Relaxed point defects in Cu4SnS4 (Pnma)

Each is one defect in a periodic cell, named by the atoms that it adds and removes. Nearby atoms may have rearranged, and its site needn't be the most stable one. Unless it was free, the lattice is the bulk crystal's, which may come from another functional.

One S vacancy (Cu32S31Sn8), relaxed in r2SCAN:
71
Lattice="0 7.6077 -6.4287 0 15.2154 0 13.4525 30.4308 0" pbc="T T T"
Cu 8.776 39.905 -5.991
Cu 8.802 32.293 -5.924
Cu 0.817 10.057 -5.798
Cu 0.732 17.78 -5.833
Sn 7.864 28.475 -5.706
Cu 11.356 34.112 -5.664
Sn 7.917 36.128 -5.732
Cu 11.303 37.894 -5.654
Cu 11.287 41.666 -5.679
Cu 11.082 45.725 -5.734
S 12.353 39.809 -4.952
S 2.366 11.386 -4.881
S 2.375 15.224 -4.858
S 5.516 28.438 -4.906
S 12.203 43.659 -4.865
S 12.309 47.429 -4.905
S 2.267 19.134 -4.787
S 5.612 20.717 -4.823
S 9.1 26.549 -4.769
S 9.04 30.399 -4.774
S 9.146 34.207 -4.79
S 12.387 36.055 -4.766
S 9.128 38.035 -4.823
S 5.555 24.548 -4.683
S 5.576 32.172 -4.697
Sn 1.367 21.498 -4.136
Sn 1.074 13.322 -4.033
Cu 4.636 26.489 -4.043
Cu 4.474 15.115 -3.913
Cu 4.289 18.616 -3.935
Cu 7.554 25.052 -3.811
Cu 7.491 32.87 -3.823
Cu 1.998 17.105 -3.715
Cu 5.094 22.581 -3.72
Cu 2.455 10.532 -2.807
Cu 11.304 43.736 -2.794
Cu 11.462 36.054 -2.723
Cu 5.931 20.21 -2.629
Cu 5.726 28.406 -2.613
Cu 8.834 38.013 -2.557
Cu 9.017 26.741 -2.461
Cu 8.962 30.301 -2.483
Sn 12.22 32.298 -2.46
Cu 9.002 34.351 -2.464
Sn 12.311 39.89 -2.503
S 7.796 28.499 -1.753
S 4.355 18.865 -1.652
S 7.836 20.922 -1.733
S 4.267 22.747 -1.664
S 4.391 26.545 -1.687
S 7.92 32.254 -1.656
S 1.08 5.72 -1.629
S 4.334 15.045 -1.592
S 1.091 17.265 -1.602
S 7.913 24.708 -1.588
S 11.02 37.99 -1.617
S 11.11 41.836 -1.556
S 1.097 9.425 -1.493
S 1.095 13.355 -1.549
Cu 2.12 15.341 -1.475
S 11.062 30.347 -1.534
S 11.05 34.22 -1.527
Cu 2.284 19.258 -0.815
Cu 2.15 7.454 -0.689
Sn 5.636 16.953 -0.721
Sn 5.593 24.573 -0.728
Cu 2.387 11.787 -0.585
Cu 12.641 36.606 -0.588
Cu 12.521 43.583 -0.603
Cu 4.546 20.841 -0.549
Cu 4.564 13.189 -0.361

One interstitial H atom (Cu32HS32Sn8, charge +1), relaxed in r2SCAN:
73
Lattice="0 7.6077 -6.4287 0 7.6077 6.4287 13.4525 0 0" pbc="T T T"
Cu 11.238 7.705 -5.713
S 9.112 7.59 -4.782
S 2.304 7.655 -4.657
S 5.613 9.459 -4.71
Cu 4.598 7.553 -4.061
Sn 1.023 5.586 -3.906
Cu 7.695 9.45 -3.858
H 1.978 8.2 -3.445
Cu 11.175 5.636 -2.808
Cu 2.525 10.653 -2.707
Cu 5.757 5.652 -2.58
Cu 8.929 3.866 -2.508
Cu 8.933 7.501 -2.484
Sn 12.319 9.448 -2.524
Cu 8.955 11.471 -2.501
S 7.826 5.677 -1.735
S 4.36 7.548 -1.719
S 4.438 11.4 -1.675
S 1.118 2.102 -1.63
S 4.382 3.777 -1.649
S 11.07 7.544 -1.586
S 1.151 9.383 -1.556
S 7.926 9.484 -1.605
S 11.086 11.368 -1.565
S 11.031 3.783 -1.539
S 1.036 5.698 -1.458
S 1.087 13.373 -1.517
Sn 5.629 1.866 -0.731
Cu 2.311 3.996 -0.736
Cu 2.291 7.411 -0.723
Sn 5.622 9.416 -0.723
Cu 12.394 5.647 -0.643
Cu 12.465 13.246 -0.647
Cu 4.506 5.694 -0.454
Cu 2.394 11.844 -0.53
Cu 4.612 13.284 -0.424
Cu 8.935 1.839 0.406
Cu 8.925 9.439 0.408
Cu 0.931 9.878 0.606
Cu 1.166 1.796 0.665
Sn 7.88 5.655 0.717
Cu 11.234 7.677 0.712
Cu 11.229 11.29 0.739
Sn 7.895 13.27 0.713
Cu 11.245 3.648 0.774
S 12.449 1.86 1.462
S 5.543 5.73 1.549
S 2.372 7.52 1.545
S 12.358 9.479 1.491
S 2.335 3.687 1.566
S 9.088 3.718 1.64
S 12.193 5.679 1.616
S 9.082 11.33 1.631
S 5.573 13.219 1.588
S 12.194 13.29 1.603
S 9.108 7.578 1.651
S 5.621 9.429 1.735
S 2.415 11.359 1.651
Cu 4.6 3.779 2.303
Sn 1.061 5.633 2.408
Cu 4.441 7.668 2.514
Cu 4.604 11.278 2.504
Cu 7.703 9.436 2.575
Cu 2.069 9.34 2.769
Cu 11.176 5.633 3.629
Cu 5.758 5.72 3.79
Sn 12.25 9.48 3.939
Cu 8.938 7.481 3.961
S 7.813 5.66 4.683
S 4.353 7.543 4.82
S 7.934 9.477 4.823
S 11.079 7.527 4.857
Cu 2.116 7.756 4.998

One interstitial H atom (Cu32HS32Sn8, charge -1), loosely relaxed in r2SCAN:
73
Lattice="0 7.6077 -6.4287 0 7.6077 6.4287 13.4525 0 0" pbc="T T T"
Cu 11.333 7.658 -5.723
S 2.479 7.71 -4.875
S 9.111 7.685 -4.812
S 5.657 9.578 -4.696
Cu 4.623 7.708 -3.931
Cu 7.733 9.588 -3.85
Sn 0.938 6.053 -3.825
Cu 2.282 9.595 -3.61
H 0.011 7.614 -3.225
Cu 11.245 5.628 -2.83
Cu 5.74 5.672 -2.609
Sn 12.52 9.183 -2.629
Cu 9.024 3.902 -2.499
Cu 8.84 7.539 -2.513
Cu 9.062 11.509 -2.494
S 7.811 5.678 -1.751
S 11.189 11.217 -1.658
S 7.935 1.926 -1.614
S 4.35 3.813 -1.648
S 11.111 3.774 -1.582
S 10.984 7.52 -1.572
S 4.346 7.593 -1.635
S 7.946 9.531 -1.593
S 1.29 9.652 -1.577
S 4.384 11.44 -1.627
S 1.127 13.369 -1.523
S 1.133 5.7 -1.386
Cu 2.121 7.63 -0.768
Sn 5.622 1.917 -0.736
Cu 2.204 3.84 -0.725
Cu 12.481 5.958 -0.652
Sn 5.619 9.499 -0.731
Cu 12.596 12.865 -0.655
Cu 2.296 11.662 -0.597
Cu 4.524 5.703 -0.444
Cu 4.502 13.351 -0.423
Cu 8.924 1.961 0.404
Cu 9.015 9.509 0.411
Cu 0.964 9.74 0.644
Cu 11.15 11.208 0.646
Cu 0.967 1.656 0.652
Cu 11.255 3.861 0.714
Sn 7.829 5.746 0.714
Cu 11.143 7.735 0.727
Sn 7.864 13.369 0.712
S 12.321 1.972 1.373
S 12.357 9.49 1.499
S 12.17 13.269 1.526
S 9.104 3.845 1.622
S 2.375 3.852 1.568
S 5.517 5.741 1.594
S 12.265 5.766 1.622
S 2.374 7.745 1.572
S 9.068 11.419 1.626
S 5.539 13.343 1.575
S 9.053 7.652 1.673
S 5.604 9.587 1.722
S 2.262 11.62 1.67
Sn 1.15 5.787 2.446
Cu 4.517 7.73 2.432
Cu 4.476 3.74 2.503
Cu 4.402 11.375 2.456
Cu 7.701 9.594 2.555
Cu 2.19 9.658 2.764
Cu 11.337 5.573 3.677
Cu 5.763 5.632 3.862
Cu 8.936 7.579 4.002
Sn 12.327 9.442 3.957
S 7.869 5.683 4.683
S 4.402 7.602 4.741
S 11.085 7.506 4.822
S 1.209 9.504 4.803
Cu 2.303 7.515 5.7

One interstitial H atom (Cu32HS32Sn8, charge -3), loosely relaxed in r2SCAN:
73
Lattice="0 7.6077 -6.4287 0 7.6077 6.4287 13.4525 0 0" pbc="T T T"
Cu 11.369 7.689 -5.709
S 2.349 7.605 -4.99
S 9.184 7.833 -4.973
S 5.673 9.444 -4.681
Cu 4.422 7.673 -3.948
Cu 7.787 9.601 -3.872
Sn 1.163 5.705 -3.783
Cu 2.291 9.365 -3.609
Cu 11.241 5.676 -2.862
S 7.794 5.733 -2.687
Cu 9.051 7.613 -2.678
Cu 9.039 3.857 -2.632
Cu 5.551 5.711 -2.633
Sn 12.365 9.501 -2.51
Cu 8.939 11.552 -2.31
S 4.412 11.392 -1.729
S 1.214 1.923 -1.62
S 7.918 1.958 -1.613
S 4.374 3.836 -1.614
S 4.367 7.565 -1.621
S 11.071 7.582 -1.59
S 1.23 9.453 -1.625
S 7.939 9.464 -1.606
S 11.055 3.821 -1.548
S 11.13 11.391 -1.519
S 1.108 13.301 -1.495
S 7.853 13.32 -1.449
S 1.049 5.689 -0.916
Cu 2.296 11.48 -0.852
Sn 5.63 1.883 -0.708
Sn 5.637 9.513 -0.718
Cu 12.482 13.23 -0.663
Cu 2.307 3.793 -0.626
Cu 12.213 5.696 -0.582
Cu 2.318 7.57 -0.593
Cu 4.433 13.317 -0.58
Cu 4.623 5.708 -0.335
Cu 8.94 2.191 0.358
Sn 7.938 5.733 0.399
Cu 8.952 9.262 0.383
H 0.982 5.684 0.465
Cu 1.047 9.573 0.637
Cu 1.05 1.83 0.655
Cu 11.127 7.696 0.735
Cu 11.134 3.747 0.82
Cu 11.346 11.33 0.813
Sn 7.824 13.334 1.139
S 2.359 11.423 1.429
S 12.402 1.962 1.46
S 12.409 9.446 1.463
S 9.166 11.22 1.485
S 5.303 13.307 1.459
S 12.278 13.333 1.578
S 2.414 3.709 1.699
S 5.643 5.69 1.66
S 12.138 5.727 1.73
S 2.435 7.705 1.715
S 5.674 9.578 1.738
S 9.051 3.897 1.808
S 9.078 7.543 1.815
Cu 4.622 3.736 2.387
Cu 4.667 7.664 2.375
Sn 1.124 5.71 2.493
Cu 4.42 11.34 2.492
Cu 7.786 9.441 2.558
Cu 2.22 9.684 2.811
Cu 11.072 5.679 3.688
Cu 5.931 5.729 3.883
Sn 12.345 9.515 3.924
Cu 8.941 7.481 4.125
S 4.402 7.621 4.695
S 11.141 7.601 4.872
Cu 2.288 7.521 5.585

One interstitial H atom (Cu32HS32Sn8, charge -2, atomic moments summing to 0.8 μB), loosely relaxed in r2SCAN:
73
Lattice="0 7.6077 -6.4287 0 7.6077 6.4287 13.4525 0 0" pbc="T T T"
Cu 11.338 7.614 -5.769
S 2.493 7.725 -4.915
S 9.11 7.669 -4.808
S 5.688 9.579 -4.678
Cu 4.606 7.72 -3.932
Cu 7.777 9.57 -3.856
Sn 0.932 6.049 -3.793
Cu 2.282 9.567 -3.625
H 0.01 7.632 -3.222
Cu 11.248 5.644 -2.825
Sn 12.524 9.182 -2.656
Cu 5.708 5.69 -2.614
Cu 9.009 3.896 -2.51
Cu 8.85 7.521 -2.511
Cu 9.058 11.519 -2.505
S 7.787 5.663 -1.764
S 7.944 1.931 -1.605
S 4.339 3.825 -1.619
S 11.104 3.772 -1.621
S 4.348 7.602 -1.643
S 7.958 9.533 -1.604
S 1.352 9.673 -1.57
S 11.173 11.239 -1.648
S 4.415 11.471 -1.625
S 10.969 7.498 -1.546
S 1.129 13.391 -1.507
S 1.144 5.73 -1.311
Sn 5.631 1.919 -0.714
Cu 2.197 3.859 -0.692
Cu 2.125 7.675 -0.712
Sn 5.626 9.516 -0.74
Cu 12.591 12.893 -0.652
Cu 12.474 5.935 -0.643
Cu 2.301 11.653 -0.619
Cu 4.523 5.727 -0.429
Cu 4.419 13.375 -0.394
Cu 8.951 1.944 0.406
Cu 9.025 9.482 0.385
Cu 0.986 1.692 0.637
Cu 0.957 9.761 0.641
Cu 11.133 11.222 0.648
Cu 11.264 3.809 0.66
Sn 7.823 5.732 0.71
Cu 11.153 7.731 0.74
Sn 7.848 13.366 0.719
S 12.322 1.935 1.305
S 12.353 9.492 1.482
S 12.108 13.234 1.517
S 2.389 3.847 1.596
S 9.128 3.842 1.608
S 5.519 5.734 1.607
S 12.258 5.73 1.625
S 2.372 7.728 1.602
S 9.032 11.392 1.617
S 2.287 11.593 1.648
S 5.518 13.325 1.574
S 9.048 7.644 1.679
S 5.61 9.573 1.735
Sn 1.145 5.763 2.449
Cu 4.514 7.724 2.436
Cu 4.498 3.74 2.506
Cu 4.399 11.337 2.503
Cu 7.712 9.569 2.55
Cu 2.193 9.652 2.761
Cu 11.326 5.573 3.675
Cu 5.755 5.679 3.897
Sn 12.328 9.449 3.945
Cu 8.934 7.578 3.993
S 7.87 5.692 4.69
S 4.423 7.614 4.74
S 11.077 7.515 4.8
S 1.209 9.544 4.79
Cu 2.305 7.568 5.651

One interstitial H atom (Cu32HS32Sn8, atomic moments summing to 0.8 μB), loosely relaxed in r2SCAN:
73
Lattice="0 7.6077 -6.4287 0 7.6077 6.4287 13.4525 0 0" pbc="T T T"
Cu 11.244 7.69 -5.706
S 9.083 7.608 -4.764
S 2.353 7.715 -4.728
S 5.643 9.474 -4.698
Cu 4.594 7.562 -4.076
Sn 0.975 5.565 -3.9
Cu 7.726 9.436 -3.867
H 2.015 8.237 -3.532
Cu 11.178 5.635 -2.812
Cu 2.551 10.612 -2.714
Cu 5.738 5.667 -2.588
Cu 8.939 3.87 -2.495
Cu 8.945 7.486 -2.459
Sn 12.338 9.441 -2.54
Cu 8.947 11.48 -2.505
S 7.811 5.673 -1.738
S 4.352 7.56 -1.724
S 4.451 11.392 -1.691
S 1.112 2.131 -1.636
S 4.383 3.77 -1.641
S 11.086 7.542 -1.593
S 1.145 9.394 -1.553
S 7.935 9.487 -1.609
S 11.076 11.357 -1.606
S 11.04 3.793 -1.534
S 1.086 13.366 -1.518
S 1.055 5.725 -1.323
Sn 5.631 1.859 -0.714
Cu 2.326 4.009 -0.722
Cu 2.295 7.479 -0.685
Sn 5.634 9.399 -0.712
Cu 12.389 5.664 -0.624
Cu 2.394 11.838 -0.56
Cu 12.484 13.237 -0.648
Cu 4.464 5.704 -0.459
Cu 4.593 13.27 -0.42
Cu 9.002 1.838 0.394
Cu 8.939 9.43 0.397
Cu 1.189 1.79 0.644
Cu 0.96 9.881 0.615
Sn 7.875 5.651 0.715
Cu 11.242 7.688 0.709
Cu 11.151 11.269 0.684
Sn 7.877 13.282 0.728
Cu 11.25 3.65 0.781
S 12.463 1.854 1.444
S 5.54 5.72 1.542
S 12.362 9.505 1.462
S 12.016 13.262 1.545
S 2.334 3.707 1.584
S 9.091 3.723 1.634
S 12.174 5.686 1.643
S 2.386 7.523 1.586
S 9.113 7.571 1.642
S 2.477 11.291 1.604
S 9.024 11.308 1.641
S 5.555 13.196 1.593
S 5.641 9.37 1.754
Cu 4.595 3.779 2.298
Sn 1.064 5.64 2.405
Cu 4.6 11.214 2.52
Cu 4.442 7.619 2.557
Cu 7.72 9.431 2.573
Cu 2.097 9.346 2.795
Cu 11.17 5.666 3.657
Cu 5.759 5.701 3.794
Sn 12.25 9.507 3.915
Cu 8.947 7.495 3.955
S 7.815 5.675 4.691
S 4.328 7.54 4.85
S 7.942 9.481 4.83
S 11.083 7.564 4.852
Cu 2.07 7.768 5.015
